Relaxed point defects in Mg2Cd3Se5 (I-4m2)

Each is one defect in a periodic cell, named by the atoms that it adds and removes. Nearby atoms may have rearranged, and its site needn't be the most stable one. Unless it was free, the lattice is the bulk crystal's, which may come from another functional.

One Se vacancy (Cd27Mg18Se44), relaxed in r2SCAN+rVV10:
89
Lattice="12.818 0 0 12.818 12.818 0 -6.409 -6.409 15.013" pbc="T T T"
Cd 4.258 0.013 0.001
Cd 8.561 0.013 0.001
Cd 8.551 8.505 0.04
Cd 17.086 8.505 0.04
Se 12.819 2.152 1.474
Se 12.819 10.675 1.543
Se 4.251 2.161 1.561
Se 8.568 2.161 1.561
Se 8.59 6.375 1.631
Se 12.819 6.374 1.568
Se 17.047 6.375 1.631
Se 17.105 10.685 1.559
Se 21.351 10.685 1.559
Mg 6.41 2.158 2.974
Mg 10.725 2.184 2.977
Mg 14.913 2.184 2.977
Mg 6.41 6.391 3.007
Mg 10.671 10.648 2.96
Mg 14.966 10.648 2.96
Mg 19.228 10.701 3.013
Mg 10.739 6.309 3.089
Mg 14.899 6.309 3.089
Se 2.172 0.007 4.384
Se 6.41 0.036 4.434
Se 10.647 0.007 4.384
Se 10.694 8.522 4.413
Se 14.944 8.522 4.413
Se 19.228 8.547 4.411
Se 6.41 4.26 4.451
Se 10.845 4.181 4.59
Se 14.792 4.181 4.59
Cd 0.001 -0.39 5.723
Cd 4.289 0.064 6.023
Cd 8.531 0.064 6.023
Cd 4.236 4.228 5.967
Cd 8.583 4.228 5.967
Cd 12.819 8.42 5.986
Cd 8.549 8.525 5.969
Cd 17.088 8.525 5.969
Cd 12.819 3.752 6.482
Se 0.001 -2.211 7.539
Se 4.271 -2.131 7.491
Se 8.549 -2.131 7.491
Se 12.819 6.276 7.509
Se 8.564 6.393 7.511
Se 17.073 6.393 7.511
Se 4.103 2.156 7.596
Se 8.717 2.156 7.596
Cd 11.252 2.272 8.709
Cd 14.385 2.272 8.709
Cd 6.41 -2.135 9.042
Cd 6.41 2.16 8.986
Cd 19.228 6.411 9.032
Cd 2.168 -2.068 9.082
Cd 10.651 -2.068 9.082
Cd 10.704 6.419 9.079
Cd 14.934 6.419 9.079
Se 2.06 0.184 10.437
Se 10.759 0.184 10.437
Se 10.737 4.216 10.542
Se 14.9 4.216 10.542
Se 6.41 -4.27 10.6
Se -2.127 -4.234 10.6
Se 2.129 -4.234 10.6
Se 6.41 0.028 10.563
Se 6.41 4.268 10.589
Mg 4.209 0.079 11.911
Mg 8.61 0.079 11.911
Mg 4.268 -4.259 12.02
Mg 8.551 -4.259 12.02
Mg 0.001 -4.24 12.042
Mg 12.819 0.041 11.976
Mg 8.585 4.237 11.969
Mg 17.052 4.237 11.969
Mg 12.819 4.285 12.048
Se 0.001 -2.083 13.443
Se 4.247 -2.069 13.375
Se 8.572 -2.069 13.375
Se 8.562 6.39 13.409
Se 17.075 6.39 13.409
Se 4.259 2.134 13.457
Se 8.56 2.134 13.457
Se 12.819 2.132 13.493
Se 12.819 6.435 13.467
Cd 6.41 -2.098 14.917
Cd 2.151 -2.109 14.997
Cd 10.669 -2.109 14.997
Cd 6.41 2.102 15.008
Cd 6.41 6.386 14.958
